Relaxed structures: P63/mmc Tm(0001) on P42/mnm ZnF2(100)

8 cells of Tm(0001) on 6 of ZnF2(100), with [1-100] along [001]; the film is strained by +1.9% and −1.0% in the plane and −0.4% along its normal. The learned potential PET-MAD placed the film on the substrate, for up to three pairs of terminations. DFT then relaxed up to 6 Å on each side of the interface, with the rest of the substrate held and the rest of the film rigid, and the same atoms of each slab alone.

The interface (F96Tm40Zn48), relaxed in r2SCAN+rVV10:
184
Lattice="6.264 0 0 0 14.0489 0 0 0 44.8" pbc="T T F"
F 3.129 1.724 6.686
F 6.261 1.724 6.686
F 3.129 6.407 6.686
F 6.261 6.407 6.686
F 3.129 11.091 6.686
F 6.261 11.091 6.686
Zn 1.564 2.306 7.659
Zn 4.696 2.306 7.659
Zn 1.564 6.989 7.659
Zn 4.696 6.989 7.659
Zn 1.564 11.672 7.659
Zn 4.696 11.672 7.659
F 3.131 3.37 8.535
F 6.263 3.37 8.535
F 3.131 8.053 8.535
F 6.263 8.053 8.535
F 3.131 12.736 8.535
F 6.263 12.736 8.535
F 1.568 0.973 9.149
F 4.699 0.973 9.149
F 1.568 5.656 9.149
F 4.699 5.656 9.149
F 1.568 10.339 9.149
F 4.699 10.339 9.149
Zn 0.001 0.006 10.034
Zn 3.133 0.006 10.034
Zn 0.001 4.689 10.034
Zn 3.133 4.689 10.034
Zn 0.001 9.372 10.034
Zn 3.133 9.372 10.034
F 1.568 3.747 10.937
F 4.7 3.747 10.937
F 1.568 8.43 10.937
F 4.7 8.43 10.937
F 1.568 13.113 10.937
F 4.7 13.113 10.937
F 0 1.41 11.472
F 3.132 1.41 11.472
F 0 6.093 11.472
F 3.132 6.093 11.472
F 0 10.775 11.472
F 3.132 10.775 11.472
Zn 1.566 2.341 12.378
Zn 4.698 2.341 12.378
Zn 1.566 7.024 12.378
Zn 4.698 7.024 12.378
Zn 1.566 11.707 12.378
Zn 4.698 11.707 12.378
F 0 3.265 13.302
F 3.132 3.265 13.302
F 0 7.948 13.302
F 3.132 7.948 13.302
F 0 12.631 13.302
F 3.132 12.631 13.302
F 1.566 0.923 13.796
F 4.698 0.923 13.796
F 1.566 5.606 13.796
F 4.698 5.606 13.796
F 1.566 10.289 13.796
F 4.698 10.289 13.796
Zn 0 0 14.72
Zn 3.132 0 14.72
Zn 0 4.683 14.72
Zn 3.132 4.683 14.72
Zn 0 9.366 14.72
Zn 3.132 9.366 14.72
F 1.566 3.759 15.643
F 4.698 3.759 15.643
F 1.566 8.443 15.643
F 4.698 8.443 15.643
F 1.566 13.125 15.643
F 4.698 13.125 15.643
F 0 1.418 16.138
F 3.132 1.418 16.138
F 0 6.101 16.138
F 3.132 6.101 16.138
F 0 10.784 16.138
F 3.132 10.784 16.138
Zn 1.566 2.341 17.061
Zn 4.698 2.341 17.061
Zn 1.566 7.024 17.061
Zn 4.698 7.024 17.061
Zn 1.566 11.707 17.061
Zn 4.698 11.707 17.061
F 0 3.265 17.985
F 3.132 3.265 17.985
F 0 7.948 17.985
F 3.132 7.948 17.985
F 0 12.631 17.985
F 3.132 12.631 17.985
F 1.566 0.923 18.479
F 4.698 0.923 18.479
F 1.566 5.606 18.479
F 4.698 5.606 18.479
F 1.566 10.289 18.479
F 4.698 10.289 18.479
Zn 0 0 19.403
Zn 3.132 0 19.403
Zn 0 4.683 19.403
Zn 3.132 4.683 19.403
Zn 0 9.366 19.403
Zn 3.132 9.366 19.403
F 4.699 3.722 20.213
F 1.554 8.348 20.199
F 1.567 3.77 20.262
F 4.707 8.385 20.332
F 1.569 13.106 20.293
F 4.702 13.085 20.303
F 0.052 1.419 20.754
F 3.112 1.397 20.783
F 0.054 10.718 20.927
F 3.095 10.703 20.886
F 3.139 6.026 20.986
F 6.222 6.01 21.013
Zn 4.715 2.26 21.586
Zn 1.541 7.03 21.641
Zn 1.574 2.344 21.68
Zn 4.685 11.68 21.829
Zn 1.612 11.801 21.808
Zn 4.682 7.122 21.863
F 3.181 3.375 22.394
F 6.236 3.393 22.389
F 2.969 8.041 22.574
F 6.247 12.727 22.617
F 0.127 7.974 22.693
F 3.187 12.67 22.662
F 4.836 1.019 23.113
F 1.578 1.115 23.224
F 4.681 10.158 23.203
F 4.591 6.311 23.714
F 1.548 10.841 23.651
Zn 5.806 4.204 24.085
F 1.543 4.803 24.08
Zn 0.091 13.992 24.225
Zn 3.388 3.654 24.329
Zn 6.141 9.233 24.321
Zn 3.226 8.893 24.373
Zn 3.268 0.842 24.455
F 3.79 11.569 25.523
F 0.579 6.51 25.606
F 0.632 2.543 25.667
Tm 1.617 11.506 25.68
Tm 4.693 6.276 25.882
Tm 1.466 4.528 26.291
Tm 4.758 2.762 26.551
Tm 4.54 13.359 26.635
Tm 1.398 8.203 26.716
Tm 1.485 0.892 26.823
F 2.696 6.318 26.831
Tm 4.558 9.804 26.754
F 5.94 11.619 26.826
F 2.586 2.829 27.219
Tm 2.816 6.375 29.217
Tm 6.037 11.645 29.178
Tm 2.667 2.845 29.424
Tm 5.861 4.628 29.362
Tm 2.664 9.881 29.433
Tm 5.736 1.077 29.461
Tm 5.788 8.101 29.468
Tm 2.775 13.31 29.483
Tm 1.632 1.091 32.159
Tm 4.764 2.848 32.159
Tm 1.632 4.604 32.159
Tm 4.764 6.36 32.159
Tm 1.632 8.116 32.159
Tm 4.764 9.872 32.159
Tm 1.632 11.628 32.159
Tm 4.764 13.384 32.159
Tm 5.835 1.084 35.049
Tm 2.703 2.84 35.049
Tm 5.835 4.596 35.049
Tm 2.703 6.352 35.049
Tm 5.835 8.108 35.049
Tm 2.703 9.864 35.049
Tm 5.835 11.62 35.049
Tm 2.703 13.376 35.049
Tm 1.628 1.079 37.822
Tm 4.76 2.835 37.822
Tm 1.628 4.591 37.822
Tm 4.76 6.347 37.822
Tm 1.628 8.103 37.822
Tm 4.76 9.859 37.822
Tm 1.628 11.615 37.822
Tm 4.76 13.372 37.822

The strained slab of P63/mmc Tm(0001) alone (Tm40), relaxed in r2SCAN+rVV10:
40
Lattice="6.264 0 0 0 14.0489 0 0 0 25.6" pbc="T T F"
Tm 1.592 1.371 7.375
Tm 4.725 3.127 7.375
Tm 1.593 4.883 7.375
Tm 4.724 6.639 7.374
Tm 1.593 8.396 7.381
Tm 4.724 10.152 7.372
Tm 1.593 11.907 7.377
Tm 4.724 13.664 7.378
Tm 5.818 1.371 10.065
Tm 2.687 3.127 10.064
Tm 5.819 4.883 10.064
Tm 2.687 6.639 10.066
Tm 5.818 8.395 10.064
Tm 2.687 10.151 10.065
Tm 5.818 11.907 10.064
Tm 2.686 13.664 10.065
Tm 1.611 1.373 12.814
Tm 4.743 3.129 12.814
Tm 1.611 4.885 12.814
Tm 4.743 6.641 12.814
Tm 1.611 8.397 12.814
Tm 4.743 10.153 12.814
Tm 1.611 11.909 12.814
Tm 4.743 13.665 12.814
Tm 5.814 1.365 15.704
Tm 2.682 3.121 15.704
Tm 5.814 4.877 15.704
Tm 2.682 6.633 15.704
Tm 5.814 8.389 15.704
Tm 2.682 10.145 15.704
Tm 5.814 11.901 15.704
Tm 2.682 13.658 15.704
Tm 1.606 1.36 18.477
Tm 4.738 3.116 18.477
Tm 1.606 4.872 18.477
Tm 4.738 6.628 18.477
Tm 1.606 8.384 18.477
Tm 4.738 10.141 18.477
Tm 1.606 11.897 18.477
Tm 4.738 13.653 18.477
